Relaxed surfaces of Ti2NbV (Fm-3m)

Miller indices refer to the conventional cell with roughly a = 6.4 Å. A slab's termination, or an adsorbate's site, needn't be the most stable one. Unless it was free, the lattice is the bulk crystal's, which may come from another functional.

A (110) slab (5 Nb, 10 Ti and 5 V atoms, net moment 13.8 μB), relaxed in r2SCAN:
20
Lattice="4.5737 0 0 0 6.4681 0 0 0 23.9273" pbc="T T F"
Nb 0 0 7.498
Ti 2.287 1.598 7.502
Ti 2.287 4.87 7.502
V 0 3.234 7.572
Nb 2.287 3.234 9.632
V 2.287 0 9.668
Ti 0 1.576 9.674
Ti 0 4.892 9.674
Nb 0 0 11.964
Ti 2.287 1.63 11.964
V 0 3.234 11.964
Ti 2.287 4.838 11.964
V 2.287 0 14.259
Ti 0 1.576 14.253
Nb 2.287 3.234 14.295
Ti 0 4.892 14.253
Nb 0 0 16.429
Ti 2.287 1.598 16.425
V 0 3.234 16.355
Ti 2.287 4.87 16.425

A (100) slab (4 Nb, 8 Ti and 4 V atoms, net moment 6.5 μB), relaxed in r2SCAN with the first 8 atoms held:
16
Lattice="4.5737 0 0 0 4.5737 0 0 0 26.0992" pbc="T T F"
Ti 2.287 0 10.624
Ti 0 2.287 10.624
Nb 0 0 12.241
V 2.287 2.287 12.241
Ti 2.287 0 13.858
Ti 0 2.287 13.858
V 0 0 15.475
Nb 2.287 2.287 15.475
Ti 2.287 0 7.586
Ti 0 2.287 7.586
Nb 2.287 2.287 8.94
V 0 0 9.096
Ti 2.287 0 17.07
Ti 0 2.287 17.07
V 2.287 2.287 18.537
Nb 0 0 18.59

A (210) slab (16 Nb, 32 Ti and 16 V atoms, net moment 36.3 μB), relaxed in r2SCAN:
64
Lattice="6.4681 0 0 0 14.4632 0 0 0 26.3506" pbc="T T F"
Nb 0 0.212 7.707
V 3.234 0.176 7.711
Ti 1.524 12.381 8.162
Ti 4.944 12.381 8.162
Ti 1.663 5.09 8.381
Ti 4.805 5.09 8.381
Nb 0 10.168 8.844
V 0 2.894 8.909
Nb 3.234 2.886 8.851
V 3.234 10.212 8.893
Ti 1.643 7.963 9.575
Ti 4.825 7.963 9.575
Ti 1.606 0.758 9.713
Ti 4.862 0.758 9.713
V 0 13.017 10.237
Nb 3.234 12.986 10.155
Nb 0 5.778 10.253
V 3.234 5.759 10.409
Ti 1.589 10.827 10.932
Ti 4.879 10.827 10.932
Ti 1.607 3.613 11.011
Ti 4.861 3.613 11.011
Nb 3.234 8.642 11.641
V 0 8.698 11.657
V 3.234 1.49 11.799
Nb 0 1.443 11.892
Ti 1.618 13.666 12.403
Ti 4.851 13.666 12.403
Ti 1.586 6.541 12.494
Ti 4.882 6.541 12.494
V 3.234 11.547 13.118
V 0 4.363 13.233
Nb 3.234 4.399 13.162
Nb 0 11.51 13.189
Ti 1.616 2.243 13.947
Ti 4.852 2.243 13.947
Ti 1.648 9.368 13.856
Ti 4.82 9.368 13.856
Nb 3.234 0.003 14.458
V 0 14.42 14.552
V 3.234 7.211 14.693
Nb 0 7.267 14.71
Ti 1.627 12.297 15.34
Ti 4.841 12.297 15.34
Ti 1.645 5.082 15.419
Ti 4.823 5.082 15.419
V 0 10.151 15.942
V 3.234 2.892 16.114
Nb 3.234 10.132 16.097
Nb 0 2.924 16.195
Ti 1.628 0.688 16.638
Ti 4.84 0.688 16.638
Ti 1.591 7.946 16.775
Ti 4.877 7.946 16.775
V 3.234 13.015 17.441
V 0 5.697 17.458
Nb 3.234 5.741 17.506
Nb 0 13.023 17.5
Ti 1.571 10.819 17.97
Ti 4.897 10.819 17.97
Ti 1.71 3.529 18.188
Ti 4.758 3.529 18.188
Nb 3.234 1.234 18.643
V 0 1.27 18.64

A (331) slab (14 Nb, 28 Ti and 14 V atoms, net moment 35.4 μB), relaxed in r2SCAN:
56
Lattice="9.1473 0 0 2.2868 9.9681 0 0 0 25.1672" pbc="T T F"
Nb 9.139 0.036 7.792
Ti 4.672 8.428 7.999
Ti 9.044 8.403 7.99
V 2.301 6.923 8.299
V 6.841 6.625 8.417
Ti 4.534 5.167 8.57
Ti 9.188 5.192 8.62
Nb 6.867 3.554 8.897
Nb 2.284 3.561 8.979
Ti 4.562 1.932 9.283
Ti 9.144 2.074 9.515
V 2.211 0.539 9.712
V 6.921 0.527 9.668
Ti 2.279 8.898 10.086
Ti 6.855 8.935 10.053
Nb 4.607 7.314 10.3
Nb 9.112 7.298 10.295
Ti 2.297 5.732 10.727
Ti 6.852 5.647 10.758
V 4.553 4.151 10.992
V 9.159 4.198 11.109
Ti 6.814 2.602 11.416
Ti 2.308 2.64 11.514
Nb 4.563 1.04 11.816
Nb 9.128 1.071 11.942
Ti 9.122 9.421 12.232
Ti 4.585 9.448 12.27
V 2.302 7.869 12.592
V 6.845 7.87 12.576
Ti 4.562 6.291 12.897
Ti 9.172 6.318 12.935
Nb 6.879 4.7 13.225
Nb 2.297 4.731 13.351
Ti 4.552 3.131 13.654
Ti 9.194 3.169 13.752
V 6.849 1.573 14.058
V 2.308 1.62 14.175
Ti 4.563 0.039 14.44
Ti 9.156 0.124 14.409
Nb 4.54 8.425 14.867
Nb 9.183 8.441 14.872
Ti 2.292 6.804 15.114
Ti 6.868 6.841 15.081
V 4.649 5.232 15.456
V 9.087 5.244 15.499
Ti 6.864 3.697 15.652
Ti 2.299 3.839 15.885
Nb 4.576 2.21 16.188
Nb 9.141 2.217 16.27
Ti 6.82 0.579 16.547
Ti 2.327 0.604 16.597
V 2.306 9.114 16.75
V 6.847 8.816 16.868
Ti 4.475 7.311 17.168
Ti 9.251 7.336 17.177
Nb 6.868 5.735 17.375
